Relaxed structures from a DFT study of CN adsorbed on Mo(111)

They can include metastable forms and reference structures, such as a clean host or a free molecule. Learned potentials proposed many of the starting structures, and made any amorphous part.

A slab (CMo84N), relaxed in rev-vdW-DF2 with the first 42 atoms held:
86
Lattice="11.7814 0 0 -5.8907 10.203 0 0 0 25" pbc="T T F"
Mo 9.257 0.486 6
Mo 1.683 1.943 6
Mo 5.891 3.401 6
Mo -1.683 4.859 6
Mo 2.525 6.316 6
Mo 6.732 7.774 6
Mo -0.841 9.231 6
Mo 6.732 0.972 6.909
Mo -0.841 2.429 6.909
Mo 3.366 3.887 6.909
Mo 7.574 5.344 6.909
Mo 0 6.802 6.909
Mo 4.208 8.26 6.909
Mo -3.366 9.717 6.909
Mo 0 0 7.818
Mo 4.208 1.458 7.818
Mo 8.415 2.915 7.818
Mo 0.842 4.373 7.818
Mo 5.049 5.83 7.818
Mo -2.525 7.288 7.818
Mo 1.683 8.745 7.818
Mo 9.257 0.486 8.727
Mo 1.683 1.943 8.727
Mo 5.891 3.401 8.727
Mo -1.683 4.859 8.727
Mo 2.525 6.316 8.727
Mo 6.732 7.774 8.727
Mo -0.841 9.231 8.727
Mo 6.732 0.972 9.636
Mo -0.841 2.429 9.636
Mo 3.366 3.887 9.636
Mo 7.574 5.344 9.636
Mo 0 6.802 9.636
Mo 4.208 8.26 9.636
Mo -3.366 9.717 9.636
Mo 0 0 10.545
Mo 4.208 1.458 10.545
Mo 8.415 2.915 10.545
Mo 0.842 4.373 10.545
Mo 5.049 5.83 10.545
Mo -2.525 7.288 10.545
Mo 1.683 8.745 10.545
Mo 6.732 7.774 11.442
Mo 9.26 0.479 11.467
Mo 1.684 1.941 11.471
Mo 5.89 3.406 11.466
Mo -1.682 4.858 11.469
Mo 2.524 6.315 11.471
Mo -0.846 9.227 11.463
Mo 6.728 0.964 12.395
Mo -0.845 2.425 12.402
Mo 3.36 3.879 12.405
Mo 7.574 5.34 12.388
Mo 0.011 6.793 12.41
Mo 4.207 8.253 12.402
Mo -3.371 9.714 12.41
Mo 4.207 1.46 13.29
Mo 8.415 2.906 13.288
Mo 0.833 4.37 13.303
Mo 5.046 5.837 13.292
Mo -2.525 7.282 13.287
Mo 1.669 8.741 13.298
Mo 5.887 10.193 13.297
Mo 6.752 7.721 14.211
Mo 9.248 0.492 14.274
Mo 1.67 1.953 14.277
Mo 5.863 3.401 14.282
Mo -1.667 4.875 14.289
Mo 2.533 6.29 14.289
Mo -0.855 9.199 14.27
Mo 6.723 0.963 15.012
Mo -0.856 2.426 15.037
Mo 3.354 3.871 15.035
Mo 7.594 5.262 15.007
Mo -0.002 6.782 15.044
Mo 4.101 8.29 15.065
Mo -3.315 9.805 15.056
Mo 4.227 1.477 15.766
Mo 8.404 2.888 15.757
Mo 0.836 4.358 15.762
Mo 5.137 5.927 15.786
Mo -2.661 7.299 15.762
Mo 1.633 8.76 15.773
Mo 5.898 10.116 15.76
C 5.988 7.844 16.274
N -4.525 8.355 16.279

A slab (CMo84N), relaxed in rev-vdW-DF2 with the first 42 atoms held:
86
Lattice="11.7814 0 0 -5.8907 10.203 0 0 0 25" pbc="T T F"
Mo 9.257 0.486 6
Mo 1.683 1.943 6
Mo 5.891 3.401 6
Mo -1.683 4.859 6
Mo 2.525 6.316 6
Mo 6.732 7.774 6
Mo -0.841 9.231 6
Mo 6.732 0.972 6.909
Mo -0.841 2.429 6.909
Mo 3.366 3.887 6.909
Mo 7.574 5.344 6.909
Mo 0 6.802 6.909
Mo 4.208 8.26 6.909
Mo -3.366 9.717 6.909
Mo 0 0 7.818
Mo 4.208 1.458 7.818
Mo 8.415 2.915 7.818
Mo 0.842 4.373 7.818
Mo 5.049 5.83 7.818
Mo -2.525 7.288 7.818
Mo 1.683 8.745 7.818
Mo 9.257 0.486 8.727
Mo 1.683 1.943 8.727
Mo 5.891 3.401 8.727
Mo -1.683 4.859 8.727
Mo 2.525 6.316 8.727
Mo 6.732 7.774 8.727
Mo -0.841 9.231 8.727
Mo 6.732 0.972 9.636
Mo -0.841 2.429 9.636
Mo 3.366 3.887 9.636
Mo 7.574 5.344 9.636
Mo 0 6.802 9.636
Mo 4.208 8.26 9.636
Mo -3.366 9.717 9.636
Mo 0 0 10.545
Mo 4.208 1.458 10.545
Mo 8.415 2.915 10.545
Mo 0.842 4.373 10.545
Mo 5.049 5.83 10.545
Mo -2.525 7.288 10.545
Mo 1.683 8.745 10.545
Mo 9.255 0.487 11.465
Mo 1.679 1.942 11.465
Mo 5.891 3.401 11.469
Mo -1.686 4.862 11.468
Mo 2.526 6.316 11.466
Mo 6.734 7.774 11.472
Mo -0.841 9.233 11.463
Mo 6.739 0.973 12.4
Mo -0.852 2.423 12.392
Mo 3.362 3.882 12.397
Mo 7.562 5.345 12.369
Mo -0.007 6.805 12.393
Mo 4.21 8.251 12.396
Mo -3.365 9.708 12.402
Mo -0.002 0.003 13.297
Mo 4.203 1.451 13.293
Mo 8.394 2.932 13.301
Mo 0.834 4.374 13.292
Mo 5.068 5.823 13.301
Mo -2.542 7.28 13.315
Mo 1.68 8.741 13.29
Mo -1.701 4.861 14.201
Mo 9.25 0.481 14.266
Mo 1.676 1.942 14.271
Mo 5.883 3.372 14.256
Mo 2.524 6.316 14.28
Mo 6.747 7.783 14.274
Mo -0.845 9.241 14.257
Mo 6.743 0.968 15.034
Mo -0.874 2.437 15.016
Mo 3.364 3.879 15.018
Mo -0.018 6.801 15.023
Mo 4.217 8.254 15.016
Mo -3.367 9.727 15.034
Mo 7.553 5.342 15.079
Mo 11.755 0 15.745
Mo 4.184 1.45 15.748
Mo 0.834 4.371 15.736
Mo 1.673 8.74 15.742
Mo 8.431 2.873 15.838
Mo 4.991 5.831 15.753
Mo -2.458 7.333 15.868
C -3.085 5.707 16.981
N 8.275 4.55 17.085

A slab (CMo84N), relaxed in rev-vdW-DF2 with the first 42 atoms held:
86
Lattice="11.7814 0 0 -5.8907 10.203 0 0 0 25" pbc="T T F"
Mo 9.257 0.486 6
Mo 1.683 1.943 6
Mo 5.891 3.401 6
Mo -1.683 4.859 6
Mo 2.525 6.316 6
Mo 6.732 7.774 6
Mo -0.841 9.231 6
Mo 6.732 0.972 6.909
Mo -0.841 2.429 6.909
Mo 3.366 3.887 6.909
Mo 7.574 5.344 6.909
Mo 0 6.802 6.909
Mo 4.208 8.26 6.909
Mo -3.366 9.717 6.909
Mo 0 0 7.818
Mo 4.208 1.458 7.818
Mo 8.415 2.915 7.818
Mo 0.842 4.373 7.818
Mo 5.049 5.83 7.818
Mo -2.525 7.288 7.818
Mo 1.683 8.745 7.818
Mo 9.257 0.486 8.727
Mo 1.683 1.943 8.727
Mo 5.891 3.401 8.727
Mo -1.683 4.859 8.727
Mo 2.525 6.316 8.727
Mo 6.732 7.774 8.727
Mo -0.841 9.231 8.727
Mo 6.732 0.972 9.636
Mo -0.841 2.429 9.636
Mo 3.366 3.887 9.636
Mo 7.574 5.344 9.636
Mo 0 6.802 9.636
Mo 4.208 8.26 9.636
Mo -3.366 9.717 9.636
Mo 0 0 10.545
Mo 4.208 1.458 10.545
Mo 8.415 2.915 10.545
Mo 0.842 4.373 10.545
Mo 5.049 5.83 10.545
Mo -2.525 7.288 10.545
Mo 1.683 8.745 10.545
Mo 1.683 1.945 11.442
Mo 9.254 0.485 11.471
Mo 5.885 3.397 11.465
Mo -1.677 4.853 11.466
Mo 2.527 6.313 11.472
Mo 6.735 7.776 11.465
Mo -0.84 9.234 11.469
Mo 6.743 0.964 12.411
Mo -0.843 2.424 12.406
Mo 3.361 3.882 12.405
Mo 7.571 5.338 12.395
Mo -0.001 6.8 12.402
Mo 4.203 8.25 12.405
Mo -3.363 9.714 12.387
Mo 4.198 1.459 13.296
Mo 8.404 2.915 13.295
Mo 0.846 4.367 13.299
Mo 5.049 5.832 13.295
Mo -2.521 7.282 13.288
Mo 1.677 8.738 13.303
Mo 5.886 10.199 13.283
Mo 1.694 1.89 14.21
Mo 9.268 0.464 14.285
Mo 5.885 3.373 14.275
Mo -1.683 4.866 14.269
Mo 2.513 6.327 14.284
Mo 6.709 7.774 14.279
Mo -0.823 9.25 14.288
Mo 6.746 0.953 15.037
Mo 7.571 5.34 15.011
Mo -0.01 6.802 15.039
Mo 4.212 8.253 15.042
Mo -3.339 9.638 15.006
Mo -0.949 2.459 15.056
Mo 3.417 3.974 15.067
Mo 0.087 0.082 15.758
Mo 4.061 1.478 15.791
Mo 8.38 2.934 15.768
Mo 0.871 4.29 15.762
Mo 5.075 5.857 15.774
Mo -2.526 7.265 15.757
Mo 1.684 8.735 15.76
N 0.897 2.058 16.282
C 2.202 2.467 16.275
